Relaxed structures from a DFT study of these cases:
- (1,3-cyclohexadiene)(p-cymene)ruthenium adsorbed on AlN(0001), with NH2 on three in four of the top Al atoms and NH3 on the rest
- the reaction N-H* + Ru(cymene)(chd) → N-Ru(cymene)(chd·H)* (Ru(cymene)(chd) = (1,3-cyclohexadiene)(p-cymene)ruthenium) on AlN(0001), with NH2 on three in four of the top Al atoms and NH3 on the rest
- the reaction N-H* + Ru(cymene)(chd) → N-Ru(chd)(cymene·H)* (Ru(cymene)(chd) = (1,3-cyclohexadiene)(p-cymene)ruthenium) on AlN(0001), with NH2 on three in four of the top Al atoms and NH3 on the rest
- the reaction Ru(cymene)(chd) → Ru(cymene)* + chd (Ru(cymene)(chd) = (1,3-cyclohexadiene)(p-cymene)ruthenium) on AlN(0001), with NH2 on three in four of the top Al atoms and NH3 on the rest

They can include metastable forms and reference structures, such as a clean host or a free molecule. Learned potentials proposed many of the starting structures, and made any amorphous part.

A slab (Al48C16H58N60Ru), relaxed in r2SCAN+rVV10 with the first 57 atoms held:
183
Lattice="10.7517 0 0 -5.3759 9.3113 0 0 0 35" pbc="T T F"
H 1.787 0.009 6
H -0.886 1.552 6
H 1.786 3.095 6
H 7.163 3.113 6
H 4.49 4.656 6
H 1.787 6.216 6
H 7.163 6.199 6
H -0.885 7.759 6
H 1.787 9.303 6
N 7.169 0.002 7.022
N 4.48 1.552 7.023
N 9.854 1.552 7.022
N 1.793 3.106 7.022
N 7.169 3.103 7.022
N -0.896 4.656 7.023
N 4.478 4.656 7.022
N -3.583 6.209 7.023
N 1.793 6.206 7.022
N -0.897 7.76 7.023
N 4.48 7.759 7.023
N -3.583 9.31 7.023
Al 3.621 0.063 7.587
Al 0.896 1.552 7.617
Al 6.199 1.552 7.587
Al 3.62 3.04 7.587
Al -1.755 3.167 7.587
Al 0.823 4.656 7.587
Al 6.272 4.656 7.617
Al -1.755 6.144 7.587
Al 3.62 6.271 7.587
Al 0.896 7.76 7.617
Al 6.199 7.759 7.587
Al 3.621 9.248 7.587
N 3.584 0 9.482
N 8.96 0 9.482
N 0.896 1.552 9.482
N 6.272 1.552 9.482
N -1.792 3.104 9.482
N 3.584 3.104 9.482
N 0.896 4.656 9.482
N 6.272 4.656 9.482
N -1.792 6.208 9.482
N 3.584 6.208 9.482
N -4.48 7.759 9.482
N 0.896 7.759 9.482
Al 1.792 0 10.07
Al 7.168 0 10.07
Al -0.896 1.552 10.07
Al 4.48 1.552 10.07
Al 1.792 3.104 10.07
Al 7.168 3.104 10.07
Al -0.896 4.656 10.07
Al 4.48 4.656 10.07
Al -3.584 6.208 10.07
Al 1.792 6.208 10.07
Al -0.896 7.759 10.07
Al 4.48 7.759 10.07
N -0.892 1.552 11.949
N 7.166 3.109 11.949
N 1.786 6.211 11.947
N 7.165 6.202 11.945
N 1.795 0.005 11.953
N 7.163 0 11.954
N 4.481 1.553 11.954
N 1.799 3.1 11.952
N 4.481 4.646 11.957
N -0.895 4.657 11.954
N -0.897 7.766 11.952
N 4.479 7.757 11.952
Al 3.588 0.01 12.585
Al 8.958 0.002 12.555
Al 0.899 1.555 12.574
Al 6.267 1.561 12.568
Al 3.588 3.091 12.597
Al 8.957 3.102 12.557
Al 0.904 4.65 12.559
Al 6.272 4.655 12.58
Al -1.796 6.215 12.555
Al 3.579 6.198 12.553
Al -4.474 7.758 12.55
Al 0.89 7.759 12.571
N 8.954 -0.001 14.441
N 0.892 1.557 14.445
N 6.28 1.57 14.448
N -1.79 3.109 14.438
N 0.904 4.646 14.439
N -1.797 6.216 14.433
N 3.574 6.199 14.429
N 6.271 7.753 14.424
N 3.586 0.013 14.475
N 3.596 3.076 14.494
N 6.274 4.658 14.458
N 0.887 7.763 14.451
Al 7.143 0.015 15.021
Al -0.891 4.666 14.966
Al 4.478 7.751 14.964
Al 4.523 1.528 15.143
Al -0.897 1.562 15.051
Al 1.798 3.09 15.092
Al 7.179 3.119 15.081
Al 4.483 4.648 15.065
Al 1.787 6.209 15.055
Al 7.162 6.211 15.067
Al -0.902 7.762 15.073
Al -3.604 9.307 15.053
N 7.197 0.008 16.911
N 9.762 1.521 16.901
N 1.778 3.158 16.948
N 7.283 3.247 16.935
N 4.516 4.603 16.905
N -0.929 4.758 16.909
N 7.063 6.239 16.93
N 1.802 6.275 16.918
N 4.478 7.64 16.907
N -0.947 7.669 16.937
N -3.8 9.294 16.871
H 8.11 0.474 17.064
N 4.691 1.463 17.09
H 2.008 8.339 17.136
H -1.794 4.282 17.221
H -0.968 5.768 17.168
H 3.651 7.103 17.208
H 5.352 7.139 17.167
H -0.163 1.072 17.285
H 4.631 2.459 17.328
H 6.383 3.5 17.334
H -0.093 4.336 17.317
H 5.235 5.173 17.336
H 1.85 5.324 17.286
H 7.164 5.293 17.291
H 0.93 6.635 17.294
H -1.772 8.17 17.26
H 1.801 0.83 17.365
H 3.805 1.072 17.402
H 7.534 2.398 17.432
H 3.658 4.862 17.372
H -2.93 6.742 17.376
H -0.204 8.179 17.413
H 4.483 8.552 17.357
H -1.21 2.336 17.453
H 1.083 2.629 17.456
H 2.642 3.117 17.469
H -3.796 8.51 17.503
Ru 6.089 0.668 18.671
H 8.651 0.752 18.78
H 2.742 0.899 18.794
H 4.381 3.494 18.838
H 2.166 7.763 18.808
H 0.023 1.689 19.572
C 8.118 0.393 19.656
C 2.133 8.422 19.669
C 3.112 0.952 19.814
C 4.45 3.124 19.862
C 4.437 0.24 19.992
H 8.605 2.903 19.959
H 2.3 2.956 19.954
C 5.662 2.253 20.082
H 0.228 3.325 20.225
H 1.901 5.709 20.237
H -1.007 8.485 20.196
C 3.177 2.403 20.293
H 2.362 0.411 20.404
C -0.157 2.325 20.442
H 6.565 2.787 20.357
H 4.57 4.027 20.474
H 0.309 6.405 20.48
C 5.474 0.961 20.643
C 9.108 2.399 20.796
C 8.494 1.022 20.886
C 1.325 6.376 20.889
C 1.928 7.746 20.913
H 0.416 1.914 21.277
H 6.122 0.525 21.38
H 3.146 2.395 21.388
H -1.479 4.268 21.867
H 1.283 5.932 21.884
C -1.84 3.252 22.045
C 8.307 0.337 22.058
C 2.348 8.352 22.07
H 7.861 3.305 22.337
H -1.274 2.85 22.89
H 8.595 0.783 23.004
H 2.231 7.836 23.017

A slab (Al48C16H58N60Ru), relaxed in r2SCAN+rVV10 with the first 57 atoms held:
183
Lattice="10.7517 0 0 -5.3759 9.3113 0 0 0 35" pbc="T T F"
H 1.787 0.009 6
H -0.886 1.552 6
H 1.786 3.095 6
H 7.163 3.113 6
H 4.49 4.656 6
H 1.787 6.216 6
H 7.163 6.199 6
H -0.885 7.759 6
H 1.787 9.303 6
N 7.169 0.002 7.022
N 4.48 1.552 7.023
N 9.854 1.552 7.022
N 1.793 3.106 7.022
N 7.169 3.103 7.022
N -0.896 4.656 7.023
N 4.478 4.656 7.022
N -3.583 6.209 7.023
N 1.793 6.206 7.022
N -0.897 7.76 7.023
N 4.48 7.759 7.023
N -3.583 9.31 7.023
Al 3.621 0.063 7.587
Al 0.896 1.552 7.617
Al 6.199 1.552 7.587
Al 3.62 3.04 7.587
Al -1.755 3.167 7.587
Al 0.823 4.656 7.587
Al 6.272 4.656 7.617
Al -1.755 6.144 7.587
Al 3.62 6.271 7.587
Al 0.896 7.76 7.617
Al 6.199 7.759 7.587
Al 3.621 9.248 7.587
N 3.584 0 9.482
N 8.96 0 9.482
N 0.896 1.552 9.482
N 6.272 1.552 9.482
N -1.792 3.104 9.482
N 3.584 3.104 9.482
N 0.896 4.656 9.482
N 6.272 4.656 9.482
N -1.792 6.208 9.482
N 3.584 6.208 9.482
N -4.48 7.759 9.482
N 0.896 7.759 9.482
Al 1.792 0 10.07
Al 7.168 0 10.07
Al -0.896 1.552 10.07
Al 4.48 1.552 10.07
Al 1.792 3.104 10.07
Al 7.168 3.104 10.07
Al -0.896 4.656 10.07
Al 4.48 4.656 10.07
Al -3.584 6.208 10.07
Al 1.792 6.208 10.07
Al -0.896 7.759 10.07
Al 4.48 7.759 10.07
N 1.793 0.007 11.942
N 1.786 3.103 11.948
N 4.483 4.653 11.946
N 7.165 6.203 11.945
N -0.886 7.757 11.949
N 1.788 9.309 11.949
N 9.858 1.544 11.952
N 4.484 1.552 11.962
N 7.166 3.105 11.953
N -0.897 4.655 11.953
N 1.788 6.218 11.956
N 4.477 7.764 11.963
Al -4.47 7.763 12.549
Al 8.942 0.007 12.582
Al 6.285 1.546 12.574
Al 0.895 1.551 12.578
Al 3.576 3.108 12.56
Al 8.962 3.096 12.56
Al 0.898 4.659 12.56
Al 6.271 4.656 12.577
Al -1.794 6.212 12.557
Al 3.583 6.2 12.554
Al 0.899 7.773 12.601
Al -1.793 9.301 12.553
N -1.78 3.092 14.435
N 3.568 3.102 14.443
N 0.894 4.667 14.441
N -1.799 6.211 14.434
N 3.59 6.193 14.433
N -4.465 7.767 14.422
N -1.79 9.294 14.427
N 8.931 -0.001 14.475
N 0.9 1.549 14.453
N 6.284 1.549 14.462
N 6.268 4.659 14.454
N 0.902 7.783 14.491
Al 4.479 1.543 14.942
Al 4.487 7.755 14.938
Al -0.904 4.655 14.974
Al 1.801 6.219 15.05
Al 1.803 0.004 15.063
Al -0.888 1.541 15.086
Al 1.77 3.106 15.075
Al 7.182 3.111 15.066
Al 4.481 4.64 15.071
Al 7.162 6.21 15.062
Al -0.895 7.75 15.079
Al 7.156 0.027 15.209
N 1.885 0.103 16.929
N 9.892 1.363 16.923
N 4.443 1.485 16.86
N 1.594 3.153 16.915
N 7.252 3.214 16.905
N 4.499 4.503 16.918
N -0.992 4.662 16.908
N 7.053 6.233 16.926
N 1.902 6.32 16.888
N -0.873 7.644 16.944
N 4.61 7.756 16.852
N 7.134 0.002 17.14
H 3.553 1.021 17.141
H 5.457 7.215 17.136
H 4.702 8.754 17.117
H 1.033 0.569 17.243
H 5.25 0.959 17.218
H 4.492 2.444 17.209
H -1.884 4.19 17.169
H -0.976 5.643 17.233
H 1.915 8.285 17.199
H 6.34 3.486 17.263
H -0.194 4.131 17.268
H 7.08 5.279 17.278
H 3.761 7.367 17.257
H -0.036 8.089 17.315
H 8.994 1.186 17.36
H -0.365 2.076 17.444
H 7.489 2.358 17.393
H 1.79 4.026 17.381
H 3.66 4.215 17.4
H 2.595 5.754 17.355
H 1.055 6.339 17.44
H -2.904 6.673 17.376
H -1.624 8.147 17.403
H -3.52 8.519 17.404
H 1.887 2.387 17.506
H 5.012 5.154 17.498
H 5.107 3.161 18.942
H 3.95 8.768 18.859
Ru 7.068 0.3 19.138
H 3.757 1.283 19.299
H 3.515 6.469 19.3
H 1.902 7.097 19.309
H 1.722 4.683 19.376
H 7.512 3.026 19.559
C 3.41 8.573 19.785
C 6.82 2.254 19.887
C 5.358 2.66 19.878
C 2.857 7.158 19.86
H 0.582 0.579 19.986
C 4.458 1.435 20.122
H -0.759 1.682 20.213
C 5.31 0.193 20.319
H 3.05 4.026 20.344
H -0.61 8.562 20.314
C 2.003 4.33 20.372
H 0.046 6.28 20.36
H 1.394 3.448 20.582
C -0.222 0.85 20.681
H 5.218 3.415 20.663
C 4.243 8.994 20.909
C 7.247 1.415 20.968
H 3.84 1.576 21.017
C 6.43 0.291 21.204
C 2.676 6.601 21.241
C 0.282 5.861 21.343
C 1.752 5.425 21.412
H 8.184 1.542 21.491
H -0.376 5.002 21.5
H 0.233 1.197 21.61
H 1.366 8.817 21.879
H 0.05 6.615 22.097
C 4.201 8.315 22.08
C 3.355 7.157 22.261
H 1.935 5.01 22.409
H 4.821 8.638 22.911
H 3.27 6.728 23.256

A slab (Al48C16H58N60Ru), relaxed in r2SCAN+rVV10 with the first 57 atoms held:
183
Lattice="10.7517 0 0 -5.3759 9.3113 0 0 0 35" pbc="T T F"
H 1.787 0.009 6
H -0.886 1.552 6
H 1.786 3.095 6
H 7.163 3.113 6
H 4.49 4.656 6
H 1.787 6.216 6
H 7.163 6.199 6
H -0.885 7.759 6
H 1.787 9.303 6
N 7.169 0.002 7.022
N 4.48 1.552 7.023
N 9.854 1.552 7.022
N 1.793 3.106 7.022
N 7.169 3.103 7.022
N -0.896 4.656 7.023
N 4.478 4.656 7.022
N -3.583 6.209 7.023
N 1.793 6.206 7.022
N -0.897 7.76 7.023
N 4.48 7.759 7.023
N -3.583 9.31 7.023
Al 3.621 0.063 7.587
Al 0.896 1.552 7.617
Al 6.199 1.552 7.587
Al 3.62 3.041 7.587
Al -1.755 3.167 7.587
Al 0.823 4.656 7.587
Al 6.272 4.656 7.617
Al -1.755 6.144 7.587
Al 3.62 6.271 7.587
Al 0.896 7.76 7.617
Al 6.199 7.759 7.587
Al 3.621 9.248 7.587
N 3.584 0 9.482
N 8.96 0 9.482
N 0.896 1.552 9.482
N 6.272 1.552 9.482
N -1.792 3.104 9.482
N 3.584 3.104 9.482
N 0.896 4.656 9.482
N 6.272 4.656 9.482
N -1.792 6.207 9.482
N 3.584 6.207 9.482
N -4.48 7.759 9.482
N 0.896 7.759 9.482
Al 1.792 0 10.07
Al 7.168 0 10.07
Al -0.896 1.552 10.07
Al 4.48 1.552 10.07
Al 1.792 3.104 10.07
Al 7.168 3.104 10.07
Al -0.896 4.656 10.07
Al 4.48 4.656 10.07
Al -3.584 6.207 10.07
Al 1.792 6.207 10.07
Al -0.896 7.759 10.07
Al 4.48 7.759 10.07
N 1.79 0.006 11.945
N 7.163 3.107 11.949
N 7.166 6.203 11.947
N -0.888 7.758 11.947
N 1.791 9.307 11.949
N -0.892 1.549 11.952
N 4.481 1.552 11.959
N 1.789 3.102 11.951
N -0.895 4.656 11.954
N 4.483 4.655 11.951
N 1.79 6.213 11.955
N 4.479 7.761 11.959
Al 8.952 0.004 12.571
Al 6.281 1.549 12.563
Al 0.898 1.553 12.581
Al 3.579 3.108 12.567
Al 8.956 3.1 12.556
Al 0.899 4.656 12.566
Al 6.271 4.655 12.582
Al -1.793 6.213 12.559
Al 3.584 6.202 12.564
Al -4.472 7.761 12.554
Al 0.898 7.765 12.587
Al -1.794 9.302 12.555
N 6.283 1.544 14.445
N 8.954 3.102 14.43
N -1.792 6.214 14.437
N 3.589 6.202 14.447
N -4.467 7.763 14.429
N -1.794 9.295 14.429
N 8.947 0.003 14.46
N 0.9 1.554 14.461
N 3.577 3.102 14.451
N 0.893 4.66 14.451
N 6.271 4.657 14.462
N 0.9 7.77 14.471
Al 4.486 1.538 14.959
Al -0.906 4.654 14.981
Al 4.489 7.76 14.969
Al 1.797 0.004 15.065
Al 7.157 0.009 15.12
Al -0.896 1.559 15.067
Al 1.783 3.108 15.091
Al 7.17 3.103 15.08
Al 4.483 4.646 15.085
Al -3.583 6.207 15.064
Al 1.796 6.214 15.065
Al -0.889 7.757 15.078
N 1.872 0.091 16.925
N -0.871 1.531 16.922
N 4.437 1.487 16.868
N 1.655 3.163 16.937
N 7.204 3.159 16.932
N 4.502 4.545 16.925
N -0.999 4.67 16.919
N 7.087 6.243 16.924
N 1.892 6.309 16.901
N -0.85 7.675 16.936
N 4.65 7.776 16.894
N 1.888 9.289 17.049
H 3.552 1.011 17.138
H 5.523 7.256 17.143
H 8.215 0.319 17.206
H -0.055 2.065 17.225
H 4.431 2.445 17.22
H 6.319 3.568 17.231
H -1.887 4.206 17.196
H -0.982 5.653 17.237
H 1.983 8.269 17.173
H 4.725 8.753 17.207
H 1.093 0.595 17.332
H -0.212 4.147 17.308
H 7.057 5.313 17.33
H 2.621 5.761 17.337
H 5.214 1.027 17.364
H 9.108 2.007 17.377
H 7.215 2.272 17.429
H 1.778 4.054 17.395
H 3.696 4.195 17.421
H -2.861 6.673 17.369
H 3.857 7.348 17.365
H -0.015 8.045 17.379
H -1.596 8.185 17.397
H -3.509 8.515 17.414
H 2.027 2.439 17.537
H 5.008 5.18 17.527
H 1.079 6.319 17.502
H 9.318 0.233 18.888
H 2.591 7.368 18.856
H 5.326 2.859 19.063
H 3.235 1.518 19.232
H 3.257 5.081 19.34
Ru 6.789 0.324 19.396
H -1.551 8.6 19.62
C 5.328 1.95 19.662
C 2.818 7.882 19.785
C 3.549 9.103 19.801
C 3.955 1.413 20.049
H 2.214 3.828 20.049
H 0.405 1.41 20.16
H 1.071 6.003 20.195
C 2.792 4.732 20.264
C -1.298 9.257 20.462
C 6.332 1.887 20.681
H -0.961 2.323 20.784
H 3.55 2 20.883
H 7.057 2.672 20.875
H 3.601 4.462 20.948
C 1.908 5.819 20.884
C 0.116 8.961 20.896
C 9.59 0.197 21.001
C -0.333 1.445 20.971
C 2.677 7.118 20.979
H 0.276 7.958 21.281
H -2.007 9.004 21.264
C 6.359 0.663 21.414
H 0.2 1.6 21.909
H 0.703 4.447 22.036
C 3.287 7.56 22.128
C 4.073 8.74 22.128
H 7.109 0.464 22.166
C 1.328 5.326 22.205
H 0.721 6.091 22.692
H 2.121 5.033 22.897
H 3.194 6.995 23.048
H 4.574 9.039 23.044
